Relaxed surfaces of GeGaLiO4 (R3)

Miller indices refer to the conventional cell with roughly a = 13.9 Å, c = 9.3 Å. A slab's termination, or an adsorbate's site, needn't be the most stable one. Unless it was free, the lattice is the bulk crystal's, which may come from another functional.

A (10-10) slab (18 Ga, 18 Ge, 18 Li and 72 O atoms), relaxed in r2SCAN with the first 54 atoms held:
126
Lattice="9.2905 0 0 0 13.9515 0 0 0 26.108" pbc="T T F"
Ga 5.412 4.141 10.839
Ge 8.528 4.117 10.82
Li 2.318 4.177 10.787
O 2.339 2.27 11.023
O 8.533 2.376 11.016
O 6.96 11.651 10.994
O 5.436 2.329 11.112
O 3.864 11.565 11.057
O 0.767 11.663 11.1
Ga 0.76 9.834 11.297
Ge 3.875 9.826 11.25
Li 6.975 9.757 11.295
O 2.382 9.306 12.02
O 5.289 9.298 12.124
O 8.592 9.265 12.245
O 8.592 4.796 12.436
O 5.289 4.885 12.524
Ge 0.778 12.699 12.509
Ga 6.953 12.736 12.479
Li 3.878 12.773 12.547
O 2.192 13.72 12.53
O 5.495 13.841 12.498
O 2.382 4.971 12.584
O 8.576 13.626 12.575
Ga 2.315 1.6 12.729
Ge 5.431 1.629 12.717
Li 8.511 1.628 12.786
Li 6.975 5.374 13.336
Ga 0.76 5.333 13.402
Ge 3.875 5.377 13.419
O 3.92 2.001 13.54
O 6.833 2.141 13.63
O 3.947 7.12 13.648
O 0.639 7.159 13.629
O 7.017 7.306 13.552
Li 2.318 8.147 13.606
Ga 5.412 8.21 13.61
Ge 8.528 8.206 13.641
O 0.85 2.178 13.654
O 0.85 11.63 13.903
O 6.833 11.627 13.947
O 3.92 11.62 14.113
Ge 5.431 11.092 14.848
Li 8.511 11.153 14.814
Ga 2.315 11.117 14.867
O 3.864 4.675 15.021
O 5.436 9.352 15.043
O 0.767 4.589 15.085
O 6.96 4.687 15.127
O 8.533 9.246 15.051
O 2.339 9.305 15.139
Li 3.878 2.781 15.322
Ge 0.778 2.851 15.278
Ga 6.953 2.859 15.324
O 7.322 4.943 7.037
O 8.183 8.643 7.127
O 3.412 4.849 7.175
Li 7.599 6.798 7.492
Ga 3.927 3.345 8.056
Li 0.831 3.435 8.112
Ge 7.081 3.676 8.073
O 5.598 2.687 8.197
O 5.128 6.925 8.234
O 2.44 2.367 8.319
O 8.431 2.564 8.261
Ge 3.675 6.002 8.455
Ge 8.379 9.534 8.534
O 8.342 11.38 8.547
O 2.382 11.513 8.476
O 5.463 11.961 8.531
Li 2.256 9.721 8.604
O 2.264 6.894 8.899
Ga 5.462 8.489 9.014
Li 0.832 12.194 9.142
Ga 0.562 6.556 9.337
Ga 3.786 12.201 9.262
Ge 6.966 12.198 9.33
O 7.175 0.028 9.445
O 8.184 6.836 9.365
O 0.843 0.319 9.472
Li 5.499 1.012 9.534
O 0.556 9.221 9.538
O 6.873 9.368 9.522
O 3.77 0.158 9.574
Ge 2.365 1.156 9.635
Ga 8.538 1.212 9.552
O 3.9 9.098 9.636
O 4.005 4.651 9.715
O 6.997 4.397 9.923
O 0.654 4.658 9.888
O 8.572 2.338 16.155
O 5.654 2.018 16.318
O 2.198 2.602 16.276
Ga 3.771 5.772 16.536
Ge 6.914 5.805 16.53
O 5.513 11.73 16.478
Li 0.661 5.984 16.599
O 2.343 6.866 16.574
O 2.466 11.682 16.585
Li 8.712 0.252 16.719
O 5.391 6.641 16.665
O 8.245 6.909 16.655
O 8.949 11.948 16.747
Ge 2.385 8.668 16.803
Ga 8.515 8.816 16.853
Li 5.454 8.809 16.974
O 1.26 0.255 17.074
Ga 7.168 11.68 17.304
Ge 1.2 12.461 17.458
O 0.856 8.981 17.599
O 3.773 9.21 17.632
O 7.197 9.857 17.603
Li 3.939 11.063 17.602
O 7.138 13.593 17.597
Ge 5.976 0.94 17.744
O 6.977 4.62 17.842
Ge 2.17 3.344 17.943
O 3.561 4.42 17.865
Ga 8.196 3.262 18.022
O 0.55 4.056 18.053
O 4.454 0.407 18.33
Ga 2.611 0.439 18.473
Li 5.376 3.761 18.467
O 6.924 2.139 18.719
O 1.949 12.73 19.044
O 2.352 2.126 19.136

A (10-10) slab (18 Ga, 18 Ge, 18 Li and 72 O atoms), relaxed in r2SCAN with the first 54 atoms held:
126
Lattice="9.2905 0 0 0 13.9515 0 0 0 26.2604" pbc="T T F"
Ga 2.315 4.141 10.903
Ge 5.431 4.117 10.884
Li 8.511 4.177 10.85
O 8.533 2.27 11.087
O 5.436 2.376 11.08
O 0.767 11.565 11.121
O 3.864 11.651 11.057
O 2.339 2.329 11.176
O 6.96 11.663 11.163
Ge 0.778 9.826 11.314
Li 3.878 9.757 11.359
Ga 6.953 9.834 11.361
O 8.576 9.306 12.083
O 2.192 9.298 12.188
O 5.495 9.265 12.309
O 5.495 4.796 12.5
Ga 3.857 12.736 12.543
O 2.192 4.885 12.588
O 8.576 4.971 12.648
Ge 6.972 12.699 12.573
Li 0.782 12.773 12.611
O 5.479 13.626 12.638
O 8.386 13.72 12.593
O 2.398 13.841 12.561
Ge 2.334 1.629 12.781
Li 5.414 1.628 12.85
Ga 8.509 1.6 12.792
Li 3.878 5.374 13.4
Ga 6.953 5.333 13.466
Ge 0.778 5.377 13.483
O 0.824 2.001 13.604
O 3.92 7.306 13.616
O 3.736 2.141 13.694
O 7.044 2.178 13.718
O 0.85 7.12 13.712
O 6.833 7.159 13.692
Li 8.511 8.147 13.67
Ga 2.315 8.21 13.674
Ge 5.431 8.206 13.705
O 3.736 11.627 14.011
O 7.044 11.63 13.967
O 0.824 11.62 14.177
Ge 2.334 11.092 14.911
Ga 8.509 11.117 14.931
Li 5.414 11.153 14.878
O 6.96 4.589 15.149
O 0.767 4.675 15.085
O 5.436 9.246 15.114
O 2.339 9.352 15.107
O 3.864 4.687 15.191
O 8.533 9.305 15.203
Ge 6.972 2.851 15.341
Li 0.782 2.781 15.386
Ga 3.857 2.859 15.388
Li 4.722 5.884 6.674
O 3.408 4.642 6.982
O 0.35 4.704 7.156
O 6.228 5.049 7.259
Li 6.931 3.403 7.643
O 5.576 7.735 7.863
Ga 0.855 3.257 8.114
Ge 3.879 3.526 8.114
O 2.01 6.871 8.203
O 5.271 2.484 8.286
O 8.611 2.318 8.351
O 2.452 2.473 8.425
Ge 0.558 5.915 8.382
Ga 6.737 6.209 8.468
O 8.578 11.415 8.542
O 5.139 11.02 8.566
O 2.355 11.799 8.606
O 8.45 6.873 8.696
Li 8.5 9.595 8.681
Ge 5.367 9.21 8.788
Ga 2.305 8.327 9.133
Li 7.068 12.152 9.232
Ga 0.671 12.169 9.319
Ge 3.873 12.083 9.362
O 4.143 13.851 9.404
O 0.644 0.108 9.634
O 7.034 0.284 9.558
Li 2.39 0.942 9.636
Ga 5.44 1.184 9.612
Ge 8.548 1.157 9.69
O 0.912 4.635 9.741
O 3.864 8.909 9.704
O 0.816 9.077 9.717
O 6.852 9.155 9.69
O 3.902 4.452 9.965
O 6.73 4.935 10.043
O 5.486 2.428 16.167
O 2.529 1.836 16.302
O 8.365 2.386 16.326
O 2.416 11.756 16.498
Ga 0.748 5.757 16.642
O 8.493 11.899 16.562
Ge 3.925 5.692 16.691
O 5.648 11.866 16.726
Li 6.965 5.866 16.781
O 5.215 6.923 16.849
O 8.646 7.012 16.849
O 2.398 6.551 16.866
Ga 5.305 8.842 16.904
Ge 8.703 8.808 16.885
Li 2.353 9.011 17.149
Li 0.855 11.732 17.53
Ga 3.956 11.727 17.488
O 7.07 9.614 17.571
Ge 7.13 11.554 17.565
O 0.657 9.575 17.736
Ge 2.439 0.749 17.797
O 0.611 4.317 17.84
O 4.059 9.847 17.768
Ge 8.489 3.268 17.946
O 4.098 4.399 17.904
O 0.887 13.783 17.87
O 7.045 4.247 17.958
Ga 5.485 3.156 18.134
O 3.645 13.398 18.201
Ga 8.523 0.269 18.519
Li 2.382 3.553 18.567
O 7.494 12.725 18.85
O 5.943 1.711 18.965
O 2.835 1.845 19.054
O 8.797 1.97 19.051
Li 4.461 0.811 19.415

A (11-20) slab (12 Ga, 12 Ge, 12 Li and 48 O atoms), relaxed in r2SCAN with the first 36 atoms held:
84
Lattice="8.6297 0 0 3.3339 8.6717 0 0 0 27.7573" pbc="T T F"
O 8.025 1.115 11.53
O 5.152 2.158 11.475
O 8.915 3.893 11.538
O 10.061 6.996 11.54
O 6.204 5.072 11.561
O 7.414 7.924 11.573
O 2.154 1.741 11.683
O 4.385 7.298 11.771
O 3.398 4.563 11.857
Ga 3.58 2.756 12.219
Ge 4.713 5.658 12.264
Li 5.748 8.581 12.26
Ga 7.588 4.532 12.646
Ge 8.734 7.429 12.61
Li 6.548 1.638 12.683
O 8.259 6.012 13.536
O 5.927 0.07 13.631
O 7.082 3.164 13.752
O 3.747 2.562 14.045
O 4.953 5.643 14.006
O 5.965 8.543 14.193
Li 4.328 4.137 15.033
Ge 3.256 1.249 15.092
Ga 5.443 7.024 15.096
Ga 6.157 0.114 15.462
Ge 7.264 3.026 15.491
Li 8.434 5.876 15.49
O 7.49 1.32 15.863
O 8.619 4.007 16.003
O 9.829 7.086 16.04
O 4.573 0.748 16.132
O 1.976 1.81 16.152
O 5.767 3.606 16.191
O 2.871 4.766 16.193
O 6.789 6.531 16.238
O 4.012 7.442 16.184
O 9.662 6.775 7.014
O 0.25 0.648 7.273
O 8.6 3.977 7.273
O 4.546 6.251 7.903
Li 10.077 8.279 7.921
Ga 8.451 2.339 8.029
Ge 9.163 5.499 7.975
Ge 4.27 7.995 8.285
Ga 3.597 4.898 8.587
Li 2.741 1.697 8.819
O 4.142 3.174 8.971
O 5.837 8.453 8.97
O 5.211 0.497 9.084
O 10.527 4.962 9.083
O 6.952 2.742 9.193
O 7.935 6.071 9.202
O 11.488 7.871 9.308
O 1.057 2.207 9.363
Ge 5.412 2.122 9.712
Ga 7.439 7.77 9.682
Li 7.019 4.605 9.823
Ge 9.255 2.257 11.028
Li 10.289 5.16 10.978
Ga 11.472 8.019 11.089
Li 0.523 0.663 16.402
Ge 2.732 6.405 16.675
Ga 1.604 3.476 16.821
Ga 5.452 3.635 18.033
Ge 6.43 6.644 17.976
Li 4.099 0.921 18.081
O 8.873 1.205 18.08
O 3.91 2.767 18.355
O 11.122 6.625 18.409
O 5.292 5.434 18.483
Ga 9.439 7.234 18.55
O 5.96 0.34 18.624
O 10.018 3.787 18.599
O 5.982 8.207 18.601
O 8.011 6.18 18.694
O 6.894 2.947 19.01
Ge 7.428 1.264 19.087
Li 8.308 4.261 19.129
Ga 1.322 0.593 19.483
Ge 2.766 3.275 19.673
Li 3.8 5.931 19.717
O 8.27 0.405 20.38
O 2.349 1.74 20.386
O 3.298 4.526 20.645

A (21-31) slab (18 Ga, 18 Ge, 18 Li and 72 O atoms), relaxed in r2SCAN with the first 44 atoms held:
126
Lattice="8.6297 0 0 -0.6861 14.76 0 0 0 26.3123" pbc="T T F"
Ga 8.152 1.916 11.086
Ga 4.757 7.987 11.128
O 7.221 5.386 11.348
O 4.266 9.719 11.437
O 8.025 0.12 11.479
Ga 0.175 6.262 11.639
Ga 2.893 13.108 11.647
O 1.468 14.255 11.64
O 4.623 4.441 11.833
O 1.509 5.009 11.856
O 7.573 9.616 12.026
O 4.466 13.986 12.02
Ga 4.262 2.673 12.136
Ga 6.902 11.34 12.11
Ge 5.904 5.436 12.501
Ge -0.063 14.119 12.485
O 8.415 2.839 12.647
O 5.279 7.075 12.643
O 2.712 11.686 12.82
O -0.4 12.428 12.785
O 2.637 2.575 13.002
Ge 1.282 3.682 12.99
Ge 4.027 10.529 12.979
O 5.519 1.816 13.194
O -0.055 7.166 13.232
O 5.518 11.378 13.322
Ge 5.336 0.099 13.525
Ge 8.048 8.804 13.512
Li 1.011 11.545 13.797
Li 6.976 2.919 13.918
O 0.807 0.239 13.988
O 6.395 4.773 14.045
O 3.699 9.317 14.189
O 0.746 9.692 14.249
Li 2.452 1.17 14.338
Li 5.062 7.955 14.364
O 3.161 14.604 14.425
O 5.973 14.222 14.466
O 1.1 4.381 14.588
O 6.728 8.858 14.659
Li 0.566 6.232 14.808
Li 5.805 12.356 14.946
Ga 8.091 0.345 15.227
Ga 2.171 9.034 15.184
O 3.68 13.61 7.148
O 1.893 2.761 7.367
O 7.369 7.055 7.532
O 4.418 7.537 7.587
O 1.746 6.936 7.65
O 1.344 12.029 7.658
Ga 2.994 1.435 7.759
O 7.103 12.899 7.756
Ga 5.292 13.188 7.851
O 4.67 2.282 8.054
Ge 2.463 13.157 8.347
Ge 5.88 7.011 8.386
Ga 1.152 10.435 8.416
O 5.181 11.322 8.381
Ga 0.198 6.519 8.496
O 2.446 0.007 8.633
Ga 4.36 4.081 8.631
Ge 2.955 7.719 8.587
O 0.018 4.646 8.71
O 5.69 5.207 8.668
O 2.59 9.465 8.752
O 8.061 10.163 8.839
Ge 6.889 11.496 8.824
Ge 1.315 3.54 8.871
O 5.259 14.582 9.189
O 2.79 4.408 9.346
Ge 5.456 1.412 9.539
Li 3.946 10.673 9.707
Li 7.067 4.412 9.773
O 6.072 7.968 9.836
O 2.972 12.451 9.877
O 1.012 2.245 10.007
O 6.72 2.489 10.043
O 0.364 7.296 10.144
O 3.407 7.119 10.178
Li 7.762 8.744 10.316
Li 2.299 0.875 10.446
O 4.052 1.723 10.534
O 6.706 12.079 10.465
Li 5.95 13.786 10.819
Li 3.109 5.427 11.04
O 7.551 2.06 15.463
O 4.654 6.436 15.468
O 2.033 7.232 15.454
O 1.249 12.707 15.482
O 7.313 11.506 15.808
O 4.164 12.067 15.825
Ga 2.916 13.366 15.777
Ga 6.233 5.642 16.017
O 2.077 1.919 16.147
O 8.035 6.087 16.148
Ga 1.483 3.725 16.265
Ga 6.854 9.776 16.284
Ge 3.227 6.465 16.509
Ge -0.109 12.498 16.622
O 2.399 9.973 16.721
O 7.745 14.108 16.706
O 5.963 3.916 16.874
O 2.844 4.757 16.872
Ge 7.329 2.86 17.017
O 5.219 9.762 17.142
O 8.116 8.873 17.236
Ge 3.855 10.892 17.175
O 3.157 14.666 17.202
O 0.212 3.446 17.567
Ge 7.916 7.113 17.646
Ge 2.479 1.182 17.691
O 6.198 6.747 17.719
Ga 5.119 1.043 17.85
Li 4.28 3.973 17.784
Li 0.867 10.034 17.882
O 6.822 1.424 18.046
O 3.376 7.219 18.034
Li 4.989 8.065 18.084
O 0.383 11.895 18.133
Li 8.391 0.151 18.396
O 3.833 2.191 18.362
O 3.493 11.791 18.565
O 1.507 0.407 18.801
O 0.313 6.801 18.94
Li 1.904 12.588 18.916
Li 2.022 6.823 19.137

A (10-11) slab (12 Ga, 12 Ge, 12 Li and 48 O atoms), relaxed in r2SCAN with the first 48 atoms held:
84
Lattice="8.6297 0 0 -2.6479 8.2134 0 0 0 30.8138" pbc="T T F"
O 4.842 7.211 11.295
O 3.747 1.197 11.389
O 7.082 1.764 11.746
O 3.398 4.112 11.934
O -0.672 7.224 11.863
Li 1.697 5.095 12.012
O 6.204 4.632 12.21
Ga -1.042 3.425 12.324
Ge 7.264 0.214 12.546
Ge 4.713 4.344 13.078
Li 4.328 1.189 13.248
O 3.119 8.139 13.409
Ga -1.034 7.639 13.608
O -0.011 0.297 13.65
O 1.432 5.665 13.833
O 4.953 2.857 13.985
O -0.37 3.451 14.051
O 4.385 5.629 14.211
O 2.871 0.536 14.395
Ga 2.857 6.64 14.43
O -1.215 6.127 14.639
Ge 0.104 4.985 14.766
Li -0.196 1.72 14.967
Li 5.748 5.891 15.559
Ga 5.443 2.659 15.734
O 6.789 1.43 15.919
Ge 2.689 0.977 16.088
O 2.729 7.147 16.197
O 1.199 1.891 16.284
O 0.631 4.811 16.419
O 5.965 4.229 16.547
O 4.012 1.956 16.663
O 5.488 7.348 16.81
Ge 3.957 8.2 16.893
O -0.143 7.744 17.055
Li 1.252 6.443 17.25
Ga 0.861 3.279 17.423
Ga -1.716 7.428 17.955
Ge 6.59 4.192 18.192
O -0.723 3.045 18.315
Li 3.843 2.555 18.495
O 6.267 0.393 18.561
O 2.195 3.575 18.659
O -1.549 5.775 18.754
O 1.786 6.342 19.111
O 5.31 3.588 19.227
O 0.75 0.476 19.299
Li 7.679 1.459 19.377
O 4.732 4.002 7.015
Li 2.814 4.218 7.709
O 0.822 4.775 8.383
Ge 5.278 4.438 8.528
Ga -0.394 6.003 8.698
O -0.563 2.276 8.916
O 3.799 5.398 9.026
O 6.554 5.573 9.102
O 0.056 7.669 9.18
O 2.29 2.853 9.35
Ge 0.602 3.326 9.483
O 5.251 3.155 9.774
Li 6.638 1.932 9.864
Ga 3.532 6.339 10.444
Ga 3.631 2.835 10.531
Ge 0.591 7.847 10.826
O 0.281 4.024 11.141
Li 6.494 6.155 11.059
O 1.915 6.705 11.064
O 3.667 1.147 19.694
Ga 2.333 8.03 19.754
Ge 1.941 4.77 19.954
Ge 2.105 0.691 20.458
Li -0.652 5.904 20.502
O 7.195 2.408 20.748
Ga 4.569 3.52 20.876
O 0.52 4.505 20.988
O 3.345 4.808 20.984
O -0.104 7.465 21.301
O 5.65 0.045 21.544
O 1.736 2.05 21.468
Ga 0.114 2.798 21.714
Ge 6.381 1.599 22.083
O 4.974 2.636 22.357
Li 1.358 7.644 22.373
O 7.767 1.906 23.131
